Relaxed surfaces of Li2MgCl4 (Imma)

Miller indices refer to the conventional cell with roughly a = 7.3 Å, b = 7.3 Å, c = 10.4 Å. A slab's termination, or an adsorbate's site, needn't be the most stable one. Unless it was free, the lattice is the bulk crystal's, which may come from another functional.

A (101) slab (32 Cl, 16 Li and 8 Mg atoms), relaxed in r2SCAN+rVV10:
56
Lattice="7.3165 0 0 -0.0994 12.7293 0 0 0 26.2059" pbc="T T F"
Li -0.004 6.378 7.545
Cl 3.579 2.038 8.631
Cl 1.682 5.303 8.647
Cl 5.506 5.34 8.636
Cl 7.193 8.375 8.643
Cl 5.272 11.632 8.611
Cl 1.762 11.658 8.626
Cl 0 2.156 8.721
Cl 3.61 8.457 8.744
Li 7.156 10.641 9.338
Li 3.581 4.135 9.446
Li 5.426 0.995 9.786
Mg 1.821 1.014 9.93
Mg 3.554 10.623 9.951
Mg 7.28 4.164 10.078
Li 1.815 7.466 10.081
Mg 5.379 7.454 10.087
Cl 7.232 6.336 11.406
Cl 3.518 12.699 11.411
Cl 0.042 0.072 11.483
Cl 1.775 3.164 11.519
Cl 5.525 3.187 11.52
Cl 3.64 6.409 11.525
Cl 1.856 9.529 11.522
Cl 5.385 9.519 11.526
Li 3.7 4.271 12.5
Li 0.028 10.679 12.492
Li 7.242 2 13.062
Li 3.566 8.559 13.144
Li 7.108 6.288 13.706
Li 3.364 12.609 13.714
Cl 1.636 1.03 14.684
Cl 5.423 1.04 14.68
Cl 7.169 4.15 14.681
Cl 1.716 7.395 14.687
Cl 5.283 7.372 14.686
Cl 3.45 10.487 14.723
Cl 3.576 4.223 14.8
Cl 7.19 10.589 14.795
Li 1.677 3.093 16.125
Mg 5.429 3.105 16.119
Mg 3.528 6.395 16.128
Mg 1.671 9.545 16.276
Mg 7.155 12.665 16.255
Li 5.382 9.564 16.42
Li 7.227 6.424 16.76
Li 3.553 12.647 16.867
Cl 7.198 2.102 17.462
Cl 3.491 8.403 17.485
Cl 3.615 2.184 17.563
Cl 5.302 5.219 17.569
Cl 1.81 5.256 17.559
Cl 7.23 8.521 17.575
Cl 1.63 11.63 17.58
Cl 5.437 11.656 17.595
Li 3.495 4.181 18.661

A (101) slab (16 Cl, 8 Li and 4 Mg atoms), relaxed in r2SCAN+rVV10 with the first 11 atoms held:
28
Lattice="7.3165 0 0 -3.6085 6.3647 0 0 0 25.3792" pbc="T T F"
Cl -1.74 3.145 11.533
Cl 1.848 3.307 11.544
Cl 3.596 6.309 11.544
Cl 0.138 6.313 11.552
Li 1.771 1.1 12.276
Li 1.912 5.28 13.103
Li -1.654 3.095 13.93
Cl 5.586 0.887 14.662
Cl 1.857 1.05 14.673
Cl 3.687 4.246 14.654
Cl 0.229 4.25 14.662
Li 5.464 3.211 7.652
Cl 3.783 2.112 8.672
Cl -0.049 2.16 8.657
Cl -1.726 5.214 8.672
Cl 1.829 5.328 8.759
Li 1.874 1.039 9.443
Mg 5.503 1.017 10.192
Mg 0.075 4.258 10.192
Li 3.656 4.263 10.237
Mg 1.915 3.152 16.229
Mg -3.552 6.327 16.229
Li 0.124 6.321 16.352
Cl 3.613 2.045 17.51
Cl 0.124 2.059 17.497
Cl 1.977 5.242 17.485
Cl -1.752 5.395 17.51
Li 5.492 3.194 17.871

A (110) slab (32 Cl, 16 Li and 8 Mg atoms), relaxed in r2SCAN+rVV10 with the first 26 atoms held:
56
Lattice="7.3165 0 0 0.0174 14.6329 0 0 0 24.6597" pbc="T T F"
Li 3.658 0 11.037
Cl 1.975 1.867 10.964
Cl 5.432 1.862 10.973
Mg 3.663 3.658 11.037
Li 3.667 7.316 11.037
Cl 1.983 9.183 10.964
Cl 5.441 9.179 10.973
Mg 3.671 10.975 11.037
Cl 5.351 5.45 11.111
Cl 1.893 5.454 11.102
Cl 1.901 12.771 11.102
Cl 5.359 12.766 11.111
Li 0.092 1.946 12.33
Li 0.101 9.262 12.33
Cl 3.602 7.2 13.549
Cl 3.611 14.517 13.549
Cl 3.602 3.742 13.558
Mg 1.809 5.514 13.622
Li 5.467 5.514 13.622
Cl 3.611 11.059 13.558
Mg 1.817 12.831 13.622
Li 5.476 12.831 13.622
Cl 0.015 3.828 13.696
Cl 0.015 7.286 13.687
Cl 0.024 11.145 13.696
Cl 0.024 14.603 13.687
Cl 6.988 3.675 8.127
Li 5.111 5.54 8.155
Cl 7.276 10.691 8.167
Cl 7.291 0.187 8.265
Cl 7.044 7.233 8.268
Cl 3.744 0.216 8.352
Cl 3.672 7.442 8.362
Cl 3.649 3.636 8.528
Cl 3.734 10.831 8.522
Li 1.852 1.586 8.578
Mg 5.511 1.776 8.561
Mg 5.498 9.126 8.562
Li 1.841 9.246 8.557
Li 7.178 12.741 9.487
Li 0.061 5.379 9.713
Li 3.362 9.301 15.025
Li 3.493 1.58 15.206
Mg 7.225 0.002 16.113
Li 7.126 3.343 16.053
Mg 7.215 7.39 16.09
Li 0.083 11.221 16.103
Cl 1.767 12.918 16.114
Cl 1.8 5.696 16.158
Cl 5.75 5.444 16.331
Cl 5.685 12.814 16.292
Cl 5.497 1.71 16.401
Li 3.879 6.786 16.375
Cl 5.219 8.77 16.437
Cl 1.538 1.783 16.513
Cl 1.454 9.157 16.504

A (211) slab (32 Cl, 16 Li and 8 Mg atoms), relaxed in r2SCAN+rVV10 with the first 22 atoms held:
56
Lattice="7.3165 0 0 3.6172 12.1804 0 0 0 26.7514" pbc="T T F"
Li 7.375 1.069 11.124
Mg 5.525 7.159 11.124
Li 9.183 7.159 11.124
Li 7.242 10.939 11.469
Cl 3.731 8.791 11.818
Cl 7.319 8.655 11.906
Cl 1.833 2.728 11.973
Cl 5.691 2.728 11.983
Mg 7.379 4.381 12.677
Cl 0.123 0.108 13.448
Cl 5.609 6.035 13.381
Cl 9.067 6.035 13.371
Cl 7.328 12.152 13.536
Li 3.817 10.004 13.885
Mg 1.917 1.604 14.23
Li 5.575 1.604 14.23
Li 7.384 7.694 14.23
Li 3.633 5.383 14.574
Cl 7.439 3.236 14.923
Cl 3.71 3.099 15.012
Cl 5.7 9.353 15.089
Cl 9.158 9.353 15.079
Cl 5.345 5.37 6.914
Cl 7.379 11.362 7.124
Cl 3.602 11.176 7.389
Li 7.471 9.2 7.867
Li 3.924 6.595 8.1
Li 1.962 0.538 8.152
Mg 5.494 0.483 8.2
Li 6.301 4.211 8.527
Cl 7.301 2.08 8.702
Cl 3.813 2.168 8.673
Cl 9.383 8.233 8.764
Cl 5.505 8.364 8.897
Mg 3.7 9.966 9.525
Cl 3.758 5.632 10.328
Cl 5.372 11.622 10.315
Cl 7.295 5.513 10.411
Cl 9.236 11.536 10.378
Li 3.771 3.28 10.722
Mg 7.429 10.97 15.826
Cl 2.026 0.45 16.478
Cl 3.724 6.641 16.546
Cl 5.44 0.532 16.554
Cl 7.424 6.712 16.653
Li 7.196 4.396 17.116
Li 3.741 2.244 17.274
Li 5.642 8.402 17.265
Li 3.663 11.708 17.307
Mg 9.233 8.239 17.524
Cl 7.472 9.864 18.043
Cl 1.77 3.461 18.185
Cl 3.793 9.65 18.191
Cl 5.224 3.891 18.401
Mg 3.277 5.218 18.429
Cl 2.192 6.902 19.592

A (103) slab (32 Cl, 16 Li and 8 Mg atoms), relaxed in r2SCAN+rVV10 with the first 21 atoms held:
56
Lattice="7.366 0 0 -3.683 12.0548 0 0 0 27.7996" pbc="T T F"
Cl -0.105 6.667 11.429
Cl 3.788 6.667 11.429
Li 5.524 4.973 12.093
Cl -0.105 3.279 12.756
Cl 3.788 3.279 12.756
Cl -1.841 9.272 12.896
Cl 1.841 9.287 12.926
Li -1.841 11.619 13.393
Li 5.524 1.696 13.651
Mg 0 7.723 13.651
Mg 3.683 7.723 13.651
Li 1.841 3.827 13.909
Cl -1.841 6.159 14.376
Cl 1.841 6.174 14.406
Cl 3.788 0.112 14.546
Cl 7.261 0.112 14.546
Li 1.841 10.473 15.209
Cl 0.105 8.78 15.873
Cl 3.578 8.78 15.873
Cl 1.841 2.732 16.043
Cl 5.524 2.718 16.012
Li 1.841 2.288 7.863
Cl 0.025 1.011 8.314
Cl 3.658 1.011 8.314
Li -1.841 11.387 9.247
Li 1.841 11.419 9.175
Cl -0.004 9.762 9.528
Cl 3.687 9.762 9.528
Cl 1.841 3.726 9.718
Cl 5.524 3.736 9.804
Mg -0.079 2.18 10.547
Mg 3.762 2.18 10.547
Li -1.841 8.534 10.603
Li 1.841 8.755 10.643
Cl 5.524 0.595 11.271
Cl 1.841 0.683 11.256
Li 1.841 5.343 11.504
Li 5.524 4.988 16.506
Mg -0.009 1.118 16.892
Mg 3.692 1.118 16.892
Li 1.841 7.374 16.938
Li -1.841 9.367 17.166
Cl 0.12 5.608 17.546
Cl 3.563 5.608 17.546
Cl 1.841 11.647 17.464
Cl -1.841 11.664 17.509
Li 1.841 3.797 18.453
Cl 0.075 2.283 19.028
Cl 3.608 2.283 19.028
Cl 1.841 8.246 19.241
Cl -1.841 8.247 19.32
Mg 0.016 6.628 19.697
Mg 3.667 6.628 19.697
Li 5.524 3.141 19.816
Cl 1.841 5.292 20.677
Cl 5.524 5.326 20.75

A (001) slab (16 Cl, 8 Li and 4 Mg atoms), relaxed in r2SCAN+rVV10 with the first 14 atoms held:
28
Lattice="7.2578 0 0 0 7.366 0 0 0 23.2498" pbc="T T F"
Li 3.629 5.524 9.456
Mg 0 0 10.896
Cl 1.723 1.841 10.879
Cl 5.534 1.841 10.879
Mg 0 3.683 10.896
Cl 1.723 5.524 10.913
Cl 5.534 5.524 10.913
Li 3.629 1.841 12.337
Cl 0 3.788 13.357
Cl 0 7.261 13.357
Li 1.814 5.524 13.485
Li 5.443 5.524 13.485
Cl 3.629 3.788 13.613
Cl 3.629 7.261 13.613
Li 0 5.524 7.571
Cl 3.629 0.071 8.125
Cl 3.629 3.612 8.125
Cl 0 0.188 8.413
Cl 0 3.495 8.413
Li 2.101 1.841 8.456
Li 5.157 1.841 8.456
Li 0 1.841 14.824
Mg 3.629 3.705 15.987
Mg 3.629 7.344 15.987
Cl 1.981 5.524 16.241
Cl 5.277 5.524 16.241
Cl 1.988 1.841 16.307
Cl 5.27 1.841 16.307

A (121) slab (64 Cl, 32 Li and 16 Mg atoms), relaxed in r2SCAN+rVV10:
112
Lattice="12.6048 0 0 -4.1689 14.0265 0 0 0 26.8423" pbc="T T F"
Li 3.861 6.868 7.583
Cl 3.88 1.114 7.691
Cl 1.929 8.055 7.742
Cl 10.358 1.306 7.849
Cl 0.928 11.7 7.764
Cl 2.986 4.8 7.856
Cl 8.303 8.33 7.888
Cl 9.276 4.662 8.032
Cl 7.194 11.737 8.018
Li -0.157 1.913 8.521
Li -2.207 9.052 8.523
Li 7.627 6.165 8.826
Mg -0.647 13.101 8.767
Li 5.386 13.228 8.792
Mg 8.538 2.529 8.885
Mg 1.188 6.057 8.877
Mg 6.541 9.648 8.906
Li 4.084 2.959 9.027
Li 1.974 10.132 9.025
Cl 7.437 0.422 9.233
Cl 5.399 7.433 9.194
Cl 6.384 3.8 9.536
Cl -0.01 4.032 9.464
Cl -0.946 7.292 9.512
Cl 4.335 10.743 9.533
Cl -2.059 11.127 9.467
Cl 1.128 0.297 9.567
Li 10.457 5.12 10.183
Li 8.42 12.24 10.158
Cl 9.398 2.96 11.144
Cl 8.367 6.26 11.094
Cl 2.057 6.434 11.108
Cl 6.28 13.262 11.066
Cl -0.008 13.461 11.105
Cl 3.047 2.85 11.187
Cl 0.971 9.835 11.177
Cl 7.332 9.964 11.164
Li 6.446 0.187 11.316
Li 4.336 7.19 11.359
Mg 2.081 0.679 11.834
Mg 7.283 4.152 11.848
Li -1.044 11.218 11.826
Li 1.029 4.141 11.868
Mg -0.012 7.705 11.859
Mg 5.208 11.191 11.854
Li 10.42 1.163 12.368
Li 8.351 8.19 12.401
Cl -0.979 5.527 12.45
Cl -3.059 12.54 12.482
Cl -2.021 8.962 12.649
Cl 0.054 1.948 12.659
Cl 6.278 2.09 12.692
Cl 5.282 5.423 12.668
Cl 4.207 9.097 12.682
Cl 3.201 12.423 12.672
Li 4.15 3.207 13.422
Li 2.066 10.263 13.421
Cl 3.015 1.047 14.17
Cl 2.009 4.374 14.16
Cl 8.237 4.508 14.194
Cl 0.934 8.048 14.174
Cl -0.063 11.38 14.15
Cl 6.162 11.522 14.183
Cl 9.275 0.931 14.36
Li 10.469 5.28 14.441
Cl 7.195 7.943 14.392
Li 8.401 12.307 14.474
Mg 1.008 2.28 14.989
Li 7.259 2.252 15.017
Mg 6.228 5.765 14.983
Mg -1.067 9.318 14.995
Li 5.187 9.329 14.974
Mg 4.135 12.791 15.008
Li 1.88 6.28 15.483
Li -0.23 13.283 15.526
Cl 6.224 0.01 15.738
Cl 11.489 3.507 15.678
Cl 5.245 3.635 15.666
Cl 4.159 7.036 15.734
Cl 10.454 7.21 15.748
Cl 9.423 10.51 15.698
Cl 3.169 10.62 15.656
Cl 12.541 0.208 15.776
Li 10.401 1.23 16.685
Li 8.364 8.351 16.659
Cl 1.881 2.727 17.309
Cl 7.162 6.178 17.331
Cl -0.168 9.67 17.307
Cl 5.088 13.173 17.275
Cl 8.274 2.343 17.376
Cl 6.226 9.439 17.378
Cl 0.817 6.037 17.648
Cl -1.221 13.048 17.609
Li 4.242 3.338 17.817
Li 2.132 10.512 17.815
Mg -0.325 3.822 17.936
Li -1.411 7.306 18.016
Mg 5.028 7.414 17.965
Mg -2.322 10.941 17.957
Li 0.83 0.242 18.05
Mg 6.862 0.37 18.075
Li 8.423 4.418 18.32
Li 6.373 11.558 18.322
Cl 11.627 1.733 18.824
Cl 9.544 8.809 18.81
Cl 10.518 5.14 18.955
Cl 3.23 8.67 18.986
Cl 8.463 12.165 18.994
Cl 5.288 1.771 19.078
Cl 4.287 5.415 19.1
Cl 2.336 12.356 19.151
Li 2.355 6.603 19.259

A (100) slab (24 Cl, 12 Li and 6 Mg atoms), relaxed in r2SCAN+rVV10:
42
Lattice="7.366 0 0 0 10.3532 0 0 0 25.2067" pbc="T T F"
Cl 1.841 10.221 7.138
Cl 5.524 10.271 7.107
Li 5.524 7.996 7.414
Mg 0.045 0.072 8.705
Mg 3.638 0.072 8.705
Cl 0.078 2.476 8.929
Cl 3.605 2.476 8.929
Cl 3.789 7.836 8.921
Cl 7.26 7.836 8.921
Li 5.524 3.02 9.984
Li 1.841 7.337 10.03
Li 1.841 2.556 10.547
Cl 1.841 10.273 10.583
Cl 5.524 10.34 10.576
Li 5.524 7.841 10.721
Cl 1.841 5.132 10.895
Cl 5.524 5.235 10.899
Li 5.524 1.169 12.603
Cl 0.018 2.664 12.603
Cl 3.665 2.664 12.603
Mg 3.684 5.139 12.603
Mg 7.365 5.139 12.603
Cl 3.693 7.667 12.603
Cl 7.356 7.667 12.603
Li 1.841 9.179 12.603
Cl 1.841 5.132 14.311
Cl 5.524 5.235 14.308
Li 5.524 7.841 14.486
Cl 1.841 10.273 14.624
Cl 5.524 10.34 14.631
Li 1.841 2.556 14.66
Li 5.524 3.02 15.223
Li 1.841 7.337 15.177
Cl 0.078 2.476 16.278
Cl 3.605 2.476 16.278
Cl 3.789 7.836 16.286
Cl 7.26 7.836 16.286
Mg 0.045 0.072 16.502
Mg 3.638 0.072 16.502
Li 5.524 7.996 17.793
Cl 1.841 10.221 18.068
Cl 5.524 10.271 18.099

A (110) slab (32 Cl, 16 Li and 8 Mg atoms), relaxed in r2SCAN+rVV10:
56
Lattice="7.3165 0 0 -0.0174 14.6329 0 0 0 24.8068" pbc="T T F"
Cl 5.407 9.404 7.006
Cl 5.42 12.71 7.154
Cl 1.884 9.281 7.345
Cl 1.868 12.637 7.298
Li 7.281 11.067 7.394
Mg 3.664 11.042 7.464
Li 5.374 7.937 8.726
Li 5.377 14.356 8.686
Cl 0.176 3.577 9.52
Cl 3.558 3.581 9.611
Li 1.751 12.824 9.72
Cl 0.031 7.266 9.841
Cl 3.458 7.258 9.835
Mg 1.779 9.093 9.76
Cl 0.069 0.108 9.906
Cl 3.446 0.097 9.87
Cl 0.075 10.898 9.861
Cl 3.567 10.898 9.932
Li 1.886 5.292 9.953
Mg 1.855 1.955 10.052
Li 5.551 3.478 10.853
Li 5.545 10.859 11.261
Cl 5.464 5.432 12.331
Cl 1.735 8.948 12.322
Cl 1.726 12.964 12.34
Cl 5.479 1.703 12.44
Cl 1.721 5.505 12.366
Li 3.589 7.223 12.364
Mg 7.255 7.211 12.365
Li 3.593 14.618 12.443
Mg 7.244 14.63 12.442
Cl 1.736 1.776 12.476
Cl 5.456 8.877 12.467
Cl 5.447 12.893 12.485
Li 1.637 10.982 13.546
Li 1.649 3.73 13.954
Mg 5.344 5.253 14.754
Li 5.314 1.916 14.854
Cl 3.754 7.111 14.937
Cl 7.131 7.101 14.901
Cl 3.615 10.944 14.875
Cl 7.107 10.943 14.946
Mg 5.403 12.748 15.047
Cl 3.725 14.583 14.972
Cl 7.151 14.575 14.966
Li 5.431 9.017 15.087
Cl 3.641 3.628 15.196
Cl 7.023 3.631 15.287
Li 1.806 7.485 16.121
Li 1.808 13.904 16.08
Mg 3.518 10.799 17.343
Li 7.217 10.774 17.413
Cl 5.315 9.204 17.509
Cl 5.298 12.56 17.461
Cl 1.762 9.131 17.653
Cl 1.775 12.438 17.801

A (001) slab (32 Cl, 16 Li and 8 Mg atoms), relaxed in r2SCAN+rVV10:
56
Lattice="7.366 0 0 0 14.5156 0 0 0 24.707" pbc="T T F"
Cl 5.524 2.001 7.074
Cl 5.524 5.257 7.074
Cl 1.841 1.986 7.164
Cl 1.841 5.272 7.164
Mg 0.025 3.629 7.469
Mg 3.658 3.629 7.469
Li 5.524 0.313 8.761
Li 5.524 6.944 8.761
Cl 0.105 10.887 9.473
Cl 3.578 10.887 9.473
Li 1.841 1.707 9.786
Cl 0.103 3.629 9.84
Cl 3.58 3.629 9.84
Li 1.841 5.551 9.786
Cl 0.12 7.297 9.869
Cl 3.563 7.297 9.869
Li 1.841 9.368 9.87
Li 1.841 12.406 9.87
Cl 0.12 14.477 9.869
Cl 3.563 14.477 9.869
Li 5.524 10.887 10.658
Li 5.524 3.629 11.127
Cl 1.841 1.634 12.343
Cl 1.841 5.624 12.343
Cl 5.524 9.042 12.338
Cl 5.524 12.732 12.338
Cl 5.524 1.634 12.364
Cl 5.524 5.624 12.364
Mg 0 7.372 12.353
Mg 3.683 7.372 12.353
Cl 1.841 9.042 12.369
Cl 1.841 12.732 12.369
Mg 0 14.402 12.353
Mg 3.683 14.402 12.353
Li 1.841 3.629 13.58
Li 1.841 10.887 14.049
Cl 3.803 7.297 14.838
Cl 7.246 7.297 14.838
Li 5.524 9.368 14.837
Li 5.524 12.406 14.837
Cl 3.803 14.477 14.838
Cl 7.246 14.477 14.838
Li 5.524 1.707 14.921
Cl 3.786 3.629 14.867
Cl 7.263 3.629 14.867
Li 5.524 5.551 14.921
Cl 3.788 10.887 15.234
Cl 7.261 10.887 15.234
Li 1.841 0.313 15.946
Li 1.841 6.944 15.946
Mg 3.708 3.629 17.238
Mg 7.341 3.629 17.238
Cl 5.524 1.986 17.543
Cl 5.524 5.272 17.543
Cl 1.841 2.001 17.632
Cl 1.841 5.257 17.632
